Relaxed structures from a DFT study of the aqueous cleavage of the Ge-Ge bond of Ge(SiH3)2(OH)-GeH3 (a cluster model of SiGe) by water; 3 further explicit waters

They can include metastable forms and fragments. Learned potentials proposed many of the starting structures.

The reactants' complex (2 Ge, 18 H, 5 O and 2 Si atoms, singlet), relaxed in B3LYP-D4 in a continuum of water:
27
pbc="F F F"
O -1.037 0.681 0.845
Ge -0.991 0.524 -0.997
Si -2.959 -0.707 -1.615
Si -0.983 2.814 -1.702
Ge 1.064 -0.661 -1.613
O 2.975 -0.07 1.684
O 1.141 1.943 1.793
O 1.595 -2.335 2.351
O -1.048 -1.835 1.901
H -1.05 -0.219 1.262
H -2.922 -2.053 -0.986
H -3.013 -0.865 -3.092
H -4.182 0.003 -1.157
H 0.197 3.508 -1.122
H -0.904 2.877 -3.184
H -2.219 3.504 -1.25
H 2.306 0.209 -1.33
H 1.183 -1.973 -0.812
H 1.036 -0.999 -3.118
H 2.108 -1.526 2.091
H 3.234 -0.143 0.752
H 0.318 1.501 1.447
H 1.329 2.65 1.156
H 1.927 -3.037 1.772
H 2.334 0.688 1.704
H -1.348 -2.419 1.188
H -0.091 -2.061 2.034

The products' complex (2 Ge, 18 H, 5 O and 2 Si atoms, singlet), relaxed in B3LYP-D4 in a continuum of water:
27
pbc="F F F"
O -0.375 -2.34 -1.318
Ge -0.124 -0.55 -0.947
Si 2.255 -0.459 -0.563
Si -1.265 0.774 -2.598
Ge 0.567 3.186 0.825
O 0.226 -1.655 2.569
O 0.514 -3.775 0.851
O -3.056 1.565 0.78
O -1.045 -0.258 0.593
H -1.291 -2.552 -1.56
H 2.886 0.433 -1.565
H 2.808 -1.83 -0.699
H 2.513 0.056 0.803
H -2.655 0.272 -2.733
H -1.272 2.195 -2.181
H -0.551 0.63 -3.891
H -0.836 3.751 0.544
H 1.055 2.415 -0.413
H 1.537 4.347 1.112
H 0.419 -2.448 2.007
H 1.092 -1.269 2.769
H 1.426 -4.041 0.658
H 0.194 -3.338 0.024
H -2.615 2.428 0.778
H -2.313 0.914 0.75
H -0.612 -0.693 1.372
H 0.518 2.24 2.035

An intermediate (2 Ge, 18 H, 5 O and 2 Si atoms, singlet), relaxed in B3LYP-D4 in a continuum of water:
27
pbc="F F F"
O 1.363 0.983 0.088
Ge 0.002 0.252 -1.064
Si -1.506 -1.528 -0.474
Si 0.029 1.137 -3.291
Ge -1.635 2.056 -0.078
O 1.434 -1.159 -1.378
O -0.746 -0.054 3.257
O 1.682 -2.597 0.772
O 1.584 -0.441 2.122
H 1.131 1.885 0.36
H -2.877 -1.101 -0.868
H -1.503 -1.73 0.998
H -1.215 -2.835 -1.123
H -1.374 1.353 -3.738
H 0.717 2.458 -3.285
H 0.714 0.264 -4.282
H -1.044 3.478 0.194
H -2.921 2.341 -0.916
H -2.218 1.655 1.321
H 2.295 -0.745 -1.545
H 0.697 -0.341 2.598
H -0.68 0.498 4.053
H -1.266 0.477 2.628
H 1.64 -2.095 -0.117
H 2.542 -3.042 0.792
H 1.526 0.21 1.284
H 1.629 -1.378 1.692

An intermediate (2 Ge, 18 H, 5 O and 2 Si atoms, singlet), relaxed in B3LYP-D4 in a continuum of water:
27
pbc="F F F"
O -0.987 0.974 -0.935
Ge -0.82 -0.847 -1.076
Si 0.384 -1.391 -3.096
Si -3 -1.679 -0.518
Ge 2.691 1.26 -0.289
O 1.929 1.207 2.985
O -0.269 -0.035 2.543
O 0.215 -1.341 0.378
O -1.849 1.697 1.518
H -0.126 1.415 -1.094
H 0.958 -0.154 -3.675
H -0.58 -1.993 -4.052
H 1.448 -2.371 -2.776
H -2.984 -3.159 -0.601
H -3.984 -1.124 -1.479
H -3.327 -1.245 0.862
H 2.432 -0.222 -0.864
H 3.851 1.582 -1.341
H 1.533 1.919 -1.193
H 2.295 1.296 2.058
H 2.586 0.68 3.467
H -0.078 -0.602 1.709
H -0.921 0.694 2.216
H 1.155 -1.147 0.198
H -1.575 1.533 0.575
H -1.59 2.612 1.71
H 0.615 0.442 2.771

An intermediate (2 Ge, 18 H, 5 O and 2 Si atoms, singlet), relaxed in B3LYP-D4 in a continuum of water:
27
pbc="F F F"
O 0.414 1.241 -0.441
Ge -1.189 0.268 -0.077
Si -1.703 -0.76 -2.194
Si -2.546 1.873 1.08
Ge 2.267 -0.501 -2.322
O -0.688 -0.944 1.168
O 0.637 0.16 3.276
O 1.644 2.054 1.645
O 0.786 -2.96 0.119
H 1.093 0.709 -1.071
H -0.842 -1.947 -2.392
H -1.487 0.245 -3.261
H -3.131 -1.161 -2.148
H -3.82 1.216 1.458
H -1.809 2.317 2.287
H -2.8 3.013 0.169
H 3.82 -0.248 -2.525
H 2.403 -2.039 -1.909
H 1.905 -0.77 -3.844
H -0.164 -1.697 0.783
H 0.113 -0.291 2.566
H -0.02 0.47 3.918
H 1.293 1.433 2.34
H 1.35 2.94 1.91
H 0.925 1.595 0.387
H 1.326 -2.592 -0.609
H 0.224 -3.624 -0.31

A reactant or product on its own (1 Ge, 8 H, 2 O and 2 Si atoms, singlet), relaxed in B3LYP-D4 in a continuum of water:
13
pbc="F F F"
O -0.869 -1.745 0.795
Ge -0.064 -0.153 0.389
O 0.074 0.758 1.97
Si 2.197 -0.765 -0.128
Si -1.464 1.079 -1.136
H -1.83 -1.659 0.901
H -0.764 1.171 2.234
H 2.761 -1.532 1.01
H 2.994 0.466 -0.354
H 2.204 -1.599 -1.355
H -0.835 2.392 -1.423
H -1.609 0.303 -2.392
H -2.795 1.282 -0.51
